Relaxed structures: C2/c ZrMo2O8(001) on Fd-3m Ge(110)

1 cell of ZrMo2O8(001) on 2 of Ge(110), with [110] along [1-1-2]; the film is strained by +1.9% and −1.4% in the plane and +0.1% along its normal. The learned potential PET-MAD placed the film on the substrate, for up to three pairs of terminations. DFT then relaxed up to 6 Å on each side of the interface, with the rest of the substrate held and the rest of the film rigid, and the same atoms of each slab alone.

The interface (44 Ge, 4 H, 12 Mo, 48 O and 6 Zr atoms), relaxed in r2SCAN+rVV10:
114
Lattice="4.0008 5.658 0 -4.0008 5.658 0 0 0 56" pbc="T T F"
H 0.011 1.942 7.429
H -1.999 5.136 7.426
H 2.002 5.136 7.426
H 0.011 7.6 7.429
Ge 0.004 2.852 8.671
Ge -1.997 4.229 8.671
Ge 2.004 4.229 8.671
Ge 0.004 8.509 8.671
Ge 0.004 1.418 10.642
Ge -1.997 5.659 10.643
Ge 2.004 5.659 10.643
Ge 0.004 7.076 10.642
Ge 0.002 2.829 12.645
Ge -1.998 4.246 12.645
Ge 2.003 4.246 12.645
Ge 0.002 8.487 12.645
Ge 0 1.414 14.646
Ge -2 5.658 14.646
Ge 2 5.658 14.646
Ge 0 7.073 14.646
Ge 0 2.829 16.646
Ge -2 4.244 16.646
Ge 2 4.244 16.646
Ge 0 8.487 16.646
Ge 0 1.414 18.646
Ge -2 5.658 18.646
Ge 2 5.658 18.646
Ge 0 7.073 18.646
Ge 0 2.829 20.647
Ge -2 4.244 20.647
Ge 2 4.244 20.647
Ge 0 8.487 20.647
Ge 0 1.414 22.647
Ge -2 5.658 22.647
Ge 2 5.658 22.647
Ge 0 7.073 22.647
Ge 1.987 4.23 24.615
Ge 0.008 8.513 24.633
Ge 0 2.812 24.666
Ge -1.98 4.258 24.676
Ge 1.956 5.711 26.543
Ge 0.008 1.31 26.626
Ge -1.937 5.657 26.71
Ge 0.005 7.194 26.677
Ge 1.971 4.169 28.393
Ge -0.016 2.829 28.513
Ge -1.949 4.291 28.788
Ge 0.006 8.421 28.827
O 1.337 5.009 29.916
O -1.42 5.36 30.147
O 0.355 2.325 30.283
Mo -0.05 6.557 30.852
O 1.659 7.313 31.179
O 3.578 5.117 31.355
Mo -0.64 1.154 31.61
Zr 1.543 3.768 31.57
O -1.01 7.803 31.578
O 0.465 5.265 32.341
O 0.379 2.391 32.743
O 2.673 6.638 33.476
O 2.309 3.939 33.573
O 1.045 9.583 34.077
O -0.237 7.167 34.317
Mo -0.359 2.337 34.627
Zr 1.2 5.644 34.586
Mo -0.37 8.906 34.682
O -0.254 4.11 34.756
O 1.056 1.793 35.351
O 2.236 7.381 35.677
O 2.678 4.644 35.826
O 0.04 8.594 36.583
O 0.493 5.861 36.724
O -2.27 5.765 37.197
O -0.971 3.414 37.55
Mo -0.86 10.025 37.737
Mo -0.838 5.166 37.829
Zr 1.493 7.619 37.781
O 3.013 6.11 38.027
O 1.723 3.695 38.34
O 0.491 9.339 38.835
O 0.053 6.606 38.981
O -1.309 4.894 39.742
O 2.239 7.828 39.885
O 1.003 2.161 40.392
O 3.719 5.402 40.691
Mo -0.427 6.342 40.893
Zr 1.24 9.549 40.937
Mo -0.414 1.485 40.989
O -0.301 8.094 41.168
O 1.002 5.754 41.542
O -1.764 5.649 41.993
O -1.323 2.911 42.143
O 0.04 1.204 42.9
O 0.493 9.787 43.04
O 1.689 4.131 43.527
O -1.044 7.4 43.817
Mo -0.88 2.596 44.074
Zr -2.516 5.855 44.071
Mo -0.883 9.14 44.123
O -1.021 4.339 44.387
O 1.69 7.594 44.659
O 0.452 1.991 45.211
O 0.003 10.59 45.289
O -1.306 8.826 46.014
O -1.729 6.113 46.06
O 0.975 6.029 46.938
Mo -0.354 10.221 47.243
Zr 1.358 2.141 47.251
Mo -0.547 5.388 47.289
O -0.144 3.615 47.508
O 1.15 9.563 47.648
O -0.109 0.643 47.679
O 2.46 3.715 48.315
O -1.299 6.455 48.512

The strained slab of C2/c ZrMo2O8(001) alone (12 Mo, 48 O and 6 Zr atoms), relaxed in r2SCAN+rVV10:
66
Lattice="4.0008 5.658 0 -4.0008 5.658 0 0 0 32" pbc="T T F"
O 0.071 5.221 6.856
O 0.306 2.296 7.052
O 2.882 5.37 7.697
O 1.629 7.769 7.741
O -1.087 8.044 7.876
Mo -0.867 1.45 8.136
Zr 1.439 3.864 8.114
Mo -0.678 6.274 8.083
O -2.208 5.642 8.423
O 0.488 5.539 9.316
O 0.095 2.839 9.353
O 2.785 6.724 10.083
O 2.34 4.014 10.152
O 1.102 9.725 10.735
O -0.187 7.328 10.978
Mo -0.331 2.515 11.242
Zr 1.281 5.802 11.296
Mo -0.341 9.07 11.299
O -0.169 4.255 11.56
O 1.109 1.876 11.826
O 2.292 7.529 12.322
O 2.733 4.791 12.471
O 0.096 8.741 13.228
O 0.549 6.009 13.368
O -2.214 5.912 13.842
O -0.915 3.562 14.194
Zr 1.549 7.766 14.425
Mo -0.804 10.172 14.382
Mo -0.782 5.313 14.474
O 3.069 6.257 14.672
O 1.779 3.842 14.985
O 0.547 9.486 15.48
O 0.109 6.754 15.626
O -1.254 5.041 16.387
O 2.295 7.975 16.529
O 1.059 2.308 17.037
O 3.775 5.549 17.335
Mo -0.371 6.489 17.538
Mo -0.358 1.632 17.633
Zr -2.704 4.038 17.581
O -0.245 8.241 17.813
O 1.058 5.901 18.186
O -1.709 5.796 18.638
O -1.267 3.059 18.788
O 0.096 1.351 19.545
O 0.549 9.934 19.685
O 1.745 4.279 20.172
O -0.988 7.547 20.462
Mo -0.825 2.744 20.719
Zr -2.46 6.002 20.716
Mo -0.827 9.287 20.767
O -0.965 4.486 21.032
O 1.746 7.742 21.304
O 0.508 2.138 21.855
O 0.059 10.737 21.934
O -1.673 6.261 22.705
O -1.25 8.974 22.659
O 1.031 6.177 23.583
Zr 1.414 2.289 23.896
Mo -0.491 5.535 23.934
Mo -0.298 10.368 23.888
O -0.088 3.762 24.153
O -0.053 0.791 24.324
O -2.795 4.052 24.293
O 2.516 3.862 24.96
O -1.243 6.602 25.157
